Relaxed structures from a DFT study of an O vacancy in amorphous In-Ga oxide (In:Ga = 1:2)

They can include metastable forms and reference structures, such as a clean host or a free molecule. Learned potentials proposed many of the starting structures, and made any amorphous part.

A periodic cell (Ga48In24O107), relaxed in r2SCAN:
179
Lattice="13.1812 0 0 0 13.1812 0 0 0 13.1812" pbc="T T T"
O 5.914 10.774 0.032
O 8.068 8.609 0.166
In 1.321 8.791 0.232
In 3.758 10.9 0.243
Ga 8.21 0.572 0.271
O 2.894 4.505 0.386
O 1.579 1.883 0.521
O 7.811 5.3 0.656
In 12.045 6.509 0.832
Ga 9.71 8.713 0.939
Ga 4.863 0.645 1.033
O 5.242 7.354 0.979
O 8.522 12.083 0.961
O 8.681 2.168 1.067
In 6.904 3.407 1.124
O 3.308 12.801 1.106
O 1.701 10.594 1.43
Ga 10.478 11.787 1.434
Ga 6.879 11.355 1.515
In 7.232 7.131 1.572
O 4.836 2.372 1.687
Ga 0.702 12.122 1.66
In 10.721 2.161 1.877
O 12.28 11.285 2.021
Ga 2.467 4.793 2.137
O 9.33 7.304 2.057
O 2.22 8.1 2.13
O 10.068 10.058 2.176
Ga 1.258 2.013 2.31
O 12.746 2.813 2.327
O 0.717 5.549 2.349
O 12.523 8.018 2.267
O 4.202 10.099 2.287
O 5.739 12.62 2.332
O 11.139 5.199 2.406
O 10.457 0.135 2.485
O 7.244 9.975 2.596
In 4.315 7.789 2.821
O 1.05 0.279 2.925
Ga 12.12 9.721 3.004
O 2.417 3.189 3.137
Ga 2.376 9.932 3.149
O 6.663 3.586 3.17
Ga 12.639 4.438 3.183
O 3.514 5.801 3.247
Ga 0.886 7.424 3.206
Ga 9.97 6.234 3.422
O 6.256 7.314 3.438
Ga 4.652 11.51 3.406
Ga 8.709 10.146 3.626
In 4.752 2.739 3.702
O 10.255 2.369 3.92
O 0.661 9.537 3.919
O 2.899 11.642 4.056
Ga 9.623 0.366 4.161
O 7.935 1.13 4.224
O 8.388 5.674 4.164
O 3.412 8.896 4.413
In 8.205 3.386 4.489
O 8.742 8.591 4.647
O 11.243 9.961 4.604
O 8.851 11.721 4.566
Ga 1.716 12.936 4.61
Ga 7.498 7.199 4.73
O 10.943 6.989 4.762
O 5.863 11.468 4.788
O 5.069 0.953 4.889
O 1.16 6.709 4.865
Ga 6.714 13.175 4.923
O 12.439 4.384 5.004
In 2.912 5.417 5.235
O 4.491 3.986 5.307
Ga 11.253 2.976 5.547
O 0.314 12.179 5.489
O 12.678 1.739 5.643
Ga 10.44 8.603 5.633
O 2.388 1.117 5.66
O 9.692 3.971 5.826
O 10.364 0.232 5.901
In 12.555 6.325 5.901
In 13.038 10.134 5.893
Ga 3.118 8.694 6.176
Ga 12.164 13.155 6.322
O 3.731 6.942 6.432
Ga 4.012 0.812 6.506
O 7.269 3.261 6.475
O 6.876 7.52 6.485
O 12.085 8.365 6.611
O 1.913 4.35 6.714
In 9.33 11.701 6.743
O 7.234 12.748 6.723
In 1.062 2.42 6.848
Ga 5.5 3.621 6.796
In 5.592 11.09 6.793
O 1.633 9.509 6.864
O 9.438 9.555 6.979
O 11.633 11.32 7.17
Ga 5.337 6.823 7.329
O 4.505 9.365 7.258
Ga 8.982 3.408 7.44
O 4.986 2.009 7.507
O 4.255 12.46 7.499
O 10.937 2.911 7.633
Ga 7.924 8.736 7.578
O 5.213 5.053 7.893
O 0.022 6.341 7.868
O 12.283 0.623 8.072
O 10.492 6.923 8.067
O 7.122 10.347 8.056
In 6.815 1.092 8.213
O 8.816 1.686 8.201
Ga 1.247 5.067 8.307
O 2.072 1.449 8.44
Ga 12.102 7.774 8.485
Ga 10.502 1.031 8.613
O 0.319 3.477 8.625
Ga 1.429 9.861 8.708
O 8.629 4.619 8.831
O 1.74 11.669 8.948
O 7.956 7.661 9.027
O 12.817 9.515 8.96
Ga 11.576 11.003 9.027
O 9.935 12.351 8.961
Ga 11.741 3.566 9.134
O 5.224 7.403 9.109
Ga 4.303 9.007 9.133
Ga 9.289 6.338 9.218
In 0.612 0.179 9.402
O 2.274 5.638 9.647
O 2.602 8.867 9.607
Ga 6.755 11.162 9.702
In 3.633 12.135 9.685
O 6.607 2.535 9.784
O 6.681 12.95 9.835
In 4.338 5.282 9.87
O 5.013 10.555 9.87
O 4.201 0.894 9.985
Ga 2.828 2.088 10.02
O 11.111 2.005 10.171
Ga 7.541 3.984 10.25
Ga 6.864 7.08 10.397
O 12.045 7.39 10.382
O 10.654 10.07 10.421
O 12.377 12.161 10.382
O 6.335 5.34 10.541
O 3.443 3.572 10.922
In 11.808 5.384 10.882
O 8.719 6.423 11.037
O 7.887 10.622 11.037
O 1.387 1.297 11.083
In 9.617 11.843 11.083
In 5.794 1.328 11.263
Ga 11.713 8.877 11.402
O 6.02 8.281 11.513
O 8.841 3.628 11.586
Ga 10.016 2.18 11.663
O 3.841 6.313 11.662
O 3.005 12.009 11.735
O 9.039 0.609 11.775
O 0.262 4.338 11.768
In 1.931 5.555 11.842
O 13.165 9.833 12.12
Ga 12.651 11.6 12.126
Ga 7.003 9.631 12.305
In 0.089 2.411 12.405
O 5.882 3.324 12.506
Ga 9.038 5.307 12.491
Ga 4.514 7.712 12.539
O 3.963 1.43 12.57
Ga 2.368 0.34 12.679
O 10.851 5.363 12.737
O 3.261 9.027 12.677
Ga 4.053 3.276 12.812
O 10.9 11.724 12.796
O 0.618 6.912 12.861
O 11.3 2.174 13.009
O 11.047 8.23 13.014
O 6.416 0.527 13.1
O 0.514 12.753 13.108

A periodic cell (Ga48In24O107), relaxed in HSE06:
179
Lattice="13.1812 0 0 0 13.1812 0 0 0 13.1812" pbc="T T T"
O 5.913 10.765 0.029
O 8.048 8.61 0.181
In 1.335 8.805 0.231
In 3.764 10.907 0.25
Ga 8.199 0.569 0.256
O 2.898 4.503 0.378
O 1.542 1.866 0.527
O 7.811 5.293 0.647
In 12.027 6.546 0.82
Ga 4.861 0.653 1.037
O 5.233 7.346 0.976
Ga 9.688 8.719 0.952
O 8.513 12.089 0.953
O 8.679 2.157 1.057
In 6.913 3.4 1.129
O 3.314 12.805 1.096
O 1.704 10.591 1.438
Ga 10.475 11.779 1.429
Ga 6.876 11.359 1.507
In 7.222 7.11 1.556
O 4.878 2.356 1.722
Ga 0.698 12.112 1.666
In 10.72 2.132 1.871
O 12.275 11.275 2.015
Ga 2.484 4.763 2.137
O 9.31 7.306 2.059
O 2.226 8.105 2.13
O 10.047 10.067 2.172
Ga 1.241 2.002 2.317
O 12.73 2.807 2.335
O 12.544 8.016 2.281
O 4.201 10.101 2.289
O 5.731 12.612 2.322
O 11.161 5.253 2.397
O 0.74 5.526 2.35
O 10.451 0.125 2.481
O 7.232 10.006 2.613
In 4.316 7.785 2.818
O 1.053 0.266 2.936
Ga 12.157 9.722 3.016
O 2.419 3.167 3.118
O 6.695 3.586 3.169
Ga 12.632 4.442 3.168
O 3.501 5.801 3.25
Ga 0.91 7.367 3.17
Ga 2.381 9.932 3.155
Ga 9.974 6.255 3.423
O 6.261 7.308 3.417
Ga 4.665 11.502 3.408
Ga 8.704 10.153 3.626
In 4.803 2.727 3.717
O 10.264 2.368 3.906
O 0.671 9.583 3.931
O 2.914 11.646 4.056
Ga 9.629 0.365 4.161
O 7.947 1.128 4.25
O 8.403 5.683 4.174
O 3.418 8.891 4.405
In 8.219 3.394 4.493
O 8.741 8.595 4.638
O 11.253 9.954 4.598
O 8.864 11.721 4.572
Ga 1.726 12.927 4.622
Ga 7.5 7.204 4.716
O 10.934 6.994 4.777
O 5.86 11.48 4.802
O 5.097 0.958 4.905
O 1.161 6.707 4.85
O 12.425 4.404 4.985
Ga 6.734 13.171 4.952
In 2.922 5.417 5.236
O 4.487 3.968 5.306
Ga 11.265 2.983 5.538
O 0.323 12.188 5.518
Ga 10.438 8.613 5.631
O 2.404 1.1 5.685
O 12.692 1.759 5.673
O 9.7 3.949 5.824
O 10.386 0.221 5.885
In 12.562 6.347 5.883
In 13.032 10.142 5.894
Ga 3.11 8.7 6.165
Ga 12.176 13.172 6.333
O 3.73 6.95 6.416
Ga 4.039 0.807 6.51
O 7.274 3.316 6.457
O 6.863 7.521 6.469
O 12.077 8.376 6.612
O 1.918 4.36 6.71
In 9.363 11.698 6.724
O 7.253 12.726 6.739
Ga 5.506 3.621 6.797
In 5.591 11.088 6.795
In 1.088 2.431 6.853
O 1.627 9.517 6.857
O 9.41 9.56 6.962
O 4.489 9.376 7.246
O 11.62 11.319 7.176
Ga 5.33 6.821 7.319
Ga 8.978 3.398 7.434
O 5.03 1.997 7.504
O 4.279 12.465 7.51
O 10.922 2.899 7.64
Ga 7.908 8.732 7.572
O 0.021 6.355 7.844
O 5.179 5.055 7.881
O 12.276 0.607 8.088
O 10.494 6.931 8.097
O 7.083 10.317 8.068
In 6.825 1.06 8.238
O 8.808 1.669 8.168
Ga 1.233 5.078 8.298
O 2.054 1.468 8.46
Ga 12.104 7.776 8.487
Ga 10.495 1.033 8.62
O 0.301 3.496 8.594
Ga 1.426 9.872 8.698
O 8.627 4.602 8.832
O 7.933 7.633 9.003
O 12.816 9.521 8.953
Ga 11.58 11.011 9.036
O 1.754 11.676 8.96
O 9.941 12.355 8.981
Ga 11.731 3.565 9.128
O 5.209 7.405 9.094
Ga 4.293 9.01 9.113
Ga 9.271 6.324 9.207
In 0.617 0.178 9.403
O 2.597 8.872 9.586
O 2.252 5.622 9.655
Ga 6.743 11.145 9.707
In 3.637 12.13 9.703
O 6.643 2.497 9.813
O 6.657 12.929 9.842
In 4.313 5.3 9.858
O 5 10.547 9.869
O 4.186 0.887 10.003
Ga 2.818 2.083 10.037
O 11.092 2.012 10.168
Ga 7.535 3.978 10.252
Ga 6.851 7.064 10.385
O 12.059 7.393 10.391
O 10.665 10.079 10.433
O 12.404 12.15 10.382
O 6.313 5.326 10.508
O 3.464 3.571 10.899
In 11.812 5.389 10.878
O 8.692 6.407 11.022
O 7.883 10.617 11.039
O 1.372 1.304 11.089
In 9.613 11.836 11.085
In 5.774 1.325 11.269
Ga 11.712 8.876 11.409
O 6.023 8.263 11.514
O 8.844 3.629 11.583
Ga 10.015 2.178 11.666
O 3.821 6.322 11.655
O 3.021 12.019 11.747
O 9.051 0.601 11.778
O 0.265 4.351 11.773
In 1.917 5.577 11.852
O 13.156 9.828 12.139
Ga 12.649 11.596 12.128
Ga 6.997 9.621 12.302
In 0.09 2.432 12.407
O 5.885 3.325 12.524
Ga 9.037 5.305 12.48
Ga 4.51 7.712 12.537
O 3.948 1.456 12.585
Ga 2.364 0.341 12.689
O 10.846 5.4 12.721
O 3.268 9.035 12.687
Ga 4.058 3.301 12.774
O 10.897 11.731 12.791
O 0.622 6.928 12.886
O 11.305 2.188 13.007
O 11.029 8.249 13.024
O 6.405 0.527 13.089
O 0.524 12.728 13.113
